Relaxed structures: Pm-3m LaPd3(111) on R-3m Sr3P2O8(0001)

3 cells of LaPd3(111) on 4 of Sr3P2O8(0001), with [11-2] along [1-210]; the film is strained by +4.7% and +4.7% in the plane and −4.1% along its normal. The learned potential PET-MAD placed the film on the substrate, for up to three pairs of terminations. DFT then relaxed up to 6 Å on each side of the interface, with the rest of the substrate held and the rest of the film rigid, and the same atoms of each slab alone.

The interface (15 La, 96 O, 24 P, 45 Pd and 36 Sr atoms), relaxed in r2SCAN+rVV10:
216
Lattice="10.7265 0 0 -5.3633 9.2895 0 0 0 43.2" pbc="T T F"
Sr -2.68 4.644 6.705
Sr 2.683 4.644 6.705
Sr -5.362 9.288 6.705
Sr 0.001 9.288 6.705
O 2.671 0.104 7.068
O 8.034 0.104 7.068
O 1.434 2.281 7.077
O 3.938 2.265 7.079
O 6.798 2.281 7.077
O 9.301 2.265 7.079
O -0.011 4.748 7.068
O 5.352 4.748 7.068
O -1.247 6.926 7.077
O 1.256 6.91 7.079
O 4.116 6.926 7.077
O 6.619 6.91 7.079
P 2.681 1.547 7.611
P 8.044 1.547 7.611
P -0.001 6.192 7.611
P 5.363 6.192 7.611
Sr 0.002 3.102 9.018
Sr 5.365 3.102 9.018
O 2.68 4.639 9.013
O 8.043 4.639 9.013
Sr -2.68 7.747 9.018
Sr 2.684 7.747 9.018
O -0.002 9.284 9.013
O 5.362 9.284 9.013
O 2.679 1.536 9.153
O 8.042 1.536 9.153
O -0.003 6.18 9.153
O 5.36 6.18 9.153
P -2.682 4.644 10.546
P 2.681 4.644 10.546
P -5.364 9.289 10.546
P -0.001 9.289 10.546
O 0.002 1.458 11.053
O 5.365 1.458 11.053
O -1.422 3.913 11.057
O 1.417 3.918 11.056
O 3.942 3.913 11.057
O 6.78 3.918 11.056
O -2.68 6.102 11.053
O 2.683 6.102 11.053
O -4.103 8.558 11.057
O -1.265 8.563 11.056
O 1.26 8.558 11.057
O 4.099 8.563 11.056
Sr 2.682 1.548 11.579
Sr 8.045 1.548 11.579
Sr 0 6.193 11.579
Sr 5.363 6.193 11.579
Sr 0 3.096 13.132
Sr 5.363 3.096 13.132
Sr -2.682 7.741 13.132
Sr 2.682 7.741 13.132
O 1.258 0.726 13.671
O 4.105 0.726 13.671
O 6.621 0.726 13.671
O 9.469 0.726 13.671
O 2.682 3.192 13.671
O 8.045 3.192 13.671
O -1.424 5.371 13.671
O 1.424 5.371 13.671
O 3.939 5.371 13.671
O 6.787 5.371 13.671
O 0 7.837 13.671
O 5.363 7.837 13.671
P 0 0 14.197
P 5.363 0 14.197
P -2.682 4.645 14.197
P 2.682 4.645 14.197
Sr 2.682 1.548 15.646
Sr 8.045 1.548 15.646
O 0 3.096 15.566
O 5.363 3.096 15.566
Sr 0 6.193 15.646
Sr 5.363 6.193 15.646
O -2.682 7.741 15.566
O 2.682 7.741 15.566
O 0 0 15.726
O 5.363 0 15.726
O -2.682 4.645 15.726
O 2.682 4.645 15.726
P 0 3.096 17.095
P 5.363 3.096 17.095
P -2.682 7.741 17.095
P 2.682 7.741 17.095
O -1.258 2.37 17.621
O 1.258 2.37 17.621
O 4.105 2.37 17.621
O 6.621 2.37 17.621
O 0 4.549 17.621
O 5.363 4.549 17.621
O -3.939 7.015 17.621
O -1.424 7.015 17.621
O 1.424 7.015 17.621
O 3.939 7.015 17.621
O -2.682 9.194 17.621
O 2.682 9.194 17.621
Sr 0 0 18.16
Sr 5.363 0 18.16
Sr -2.682 4.645 18.16
Sr 2.682 4.645 18.16
Sr 2.682 1.548 19.713
Sr 8.045 1.548 19.713
Sr 0 6.193 19.713
Sr 5.363 6.193 19.713
O 5.396 1.582 20.214
O 0.019 1.699 20.224
O 4.137 3.773 20.23
O 1.288 3.884 20.223
O -2.746 6.279 20.243
O 2.68 6.283 20.244
O -4.004 8.469 20.217
O -1.479 8.46 20.238
O 1.431 8.472 20.248
O 6.66 3.769 20.258
O -1.238 3.887 20.252
O 3.951 8.459 20.256
P 5.391 3.034 20.748
P 0.03 3.153 20.747
P -2.747 7.741 20.747
P 2.686 7.737 20.78
O 2.646 1.535 22.085
Sr -0.047 0.134 22.236
O 8.427 1.438 22.203
Sr 2.822 4.644 22.238
O 5.107 5.895 22.21
O -0.112 6.569 22.207
Sr -0.056 9.171 22.235
O 5.393 2.976 22.276
O 0.061 3.178 22.276
Sr -2.687 4.662 22.303
O -2.801 7.742 22.276
O 2.678 7.726 22.307
P 2.676 1.544 23.621
P 8.145 1.529 23.709
P 5.304 6.116 23.717
P -0.032 6.288 23.714
O 3.881 0.725 24.126
O 6.893 0.694 24.063
O 2.794 2.992 24.136
O 7.94 2.976 24.15
O 1.315 5.61 24.057
O 5.215 7.624 24.05
O 1.375 0.918 24.165
O -1.187 5.402 24.173
O 6.647 5.563 24.187
O 9.338 0.942 24.535
O 4.184 5.395 24.539
O -0.098 7.617 24.537
Sr 5.461 2.685 24.616
Sr 0.293 3.384 24.615
Sr -3.064 7.851 24.622
Sr 2.692 7.737 24.734
La 9.775 1.292 27.016
La 4.377 4.86 27.028
La -0.603 7.746 27.029
Pd 6.93 0.458 27.419
Pd 4.461 1.706 27.407
Pd 1.741 2.967 27.391
Pd 7.1 3.227 27.361
Pd -0.888 4.46 27.369
Pd 1.575 5.734 27.411
Pd -3.345 6.229 27.372
Pd 5.066 7.746 27.42
Pd -3.351 9.285 27.396
La 2.736 7.745 29.462
Pd 0.006 0.1 29.591
La 2.737 1.561 29.635
Pd 8.218 1.557 29.573
Pd 0 3.002 29.559
Pd 5.378 3.205 29.56
La -2.618 4.645 29.607
Pd 2.846 4.658 29.589
Pd 5.373 6.101 29.58
Pd 0.006 6.289 29.582
Pd -2.519 7.742 29.562
Pd -0.001 9.197 29.591
Pd 3.636 0.007 31.869
Pd 8.999 0.007 31.869
Pd 0.954 1.556 31.869
La 6.318 1.556 31.869
Pd -1.727 3.104 31.869
Pd 3.636 3.104 31.869
La 0.954 4.652 31.869
Pd 6.318 4.652 31.869
Pd -1.727 6.2 31.869
Pd 3.636 6.2 31.869
La -4.409 7.749 31.869
Pd 0.954 7.749 31.869
Pd 1.89 0.086 34.161
La -0.836 1.56 34.184
Pd 4.45 1.559 34.16
Pd 1.892 3.033 34.157
Pd 7.254 3.183 34.161
Pd -0.913 4.655 34.16
La 4.528 4.656 34.184
Pd -3.472 6.129 34.157
Pd 1.89 6.279 34.161
La -0.836 7.752 34.184
Pd 4.45 7.752 34.16
Pd 1.892 9.226 34.157
Pd 5.459 0.065 36.37
Pd 8.036 1.559 36.37
Pd 5.453 3.058 36.37
Pd 0.096 3.162 36.37
Pd 2.672 4.655 36.37
Pd 0.089 6.154 36.37
Pd 5.459 6.258 36.37
Pd -2.691 7.752 36.37
Pd -5.274 9.251 36.37
La 2.741 1.567 36.537
La -2.622 4.663 36.537
La 2.741 7.759 36.537

The strained slab of Pm-3m LaPd3(111) alone (15 La and 45 Pd atoms), relaxed in r2SCAN+rVV10:
60
Lattice="10.7265 0 0 -5.3633 9.2895 0 0 0 22.4" pbc="T T F"
La -0.841 1.525 6.503
La 4.522 4.622 6.503
La -0.841 7.718 6.503
Pd 7.145 0.096 6.721
Pd 4.658 1.531 6.721
Pd 7.159 2.993 6.716
Pd 1.781 3.193 6.721
Pd -0.705 4.627 6.721
Pd 1.796 6.089 6.716
Pd -3.582 6.289 6.721
Pd 4.658 7.724 6.721
Pd -3.567 9.186 6.716
Pd 0.026 0.067 8.903
La 2.747 1.545 8.869
Pd 8.191 1.546 8.904
Pd 0.019 3.012 8.906
Pd 5.39 3.163 8.903
La -2.616 4.641 8.869
Pd 2.828 4.642 8.904
Pd 5.383 6.108 8.906
Pd 0.027 6.26 8.903
Pd -2.535 7.739 8.904
La 2.748 7.738 8.869
Pd 0.019 9.205 8.906
Pd 0.958 1.54 11.2
La 6.321 1.54 11.2
Pd -1.724 3.089 11.2
Pd 3.639 3.089 11.2
La 0.958 4.637 11.2
Pd 6.321 4.637 11.2
Pd -1.724 6.185 11.2
Pd 3.639 6.185 11.2
La -4.405 7.734 11.2
Pd 0.958 7.734 11.2
Pd -1.724 9.282 11.2
Pd 3.639 9.282 11.2
Pd 1.894 0.071 13.492
La -0.832 1.544 13.515
Pd 4.454 1.544 13.492
Pd 1.895 3.018 13.489
Pd 7.257 3.167 13.492
Pd -0.91 4.64 13.492
La 4.531 4.641 13.515
Pd -3.468 6.114 13.489
Pd 1.894 6.264 13.492
La -0.832 7.737 13.515
Pd 4.454 7.737 13.492
Pd 1.895 9.211 13.489
Pd 5.463 0.05 15.701
Pd 8.039 1.544 15.702
Pd 5.456 3.043 15.702
Pd 0.099 3.147 15.701
Pd 2.676 4.64 15.702
Pd 0.093 6.139 15.702
Pd 5.463 6.243 15.701
Pd -2.687 7.737 15.702
Pd -5.27 9.236 15.702
La 2.745 1.551 15.868
La -2.618 4.648 15.868
La 2.745 7.744 15.868
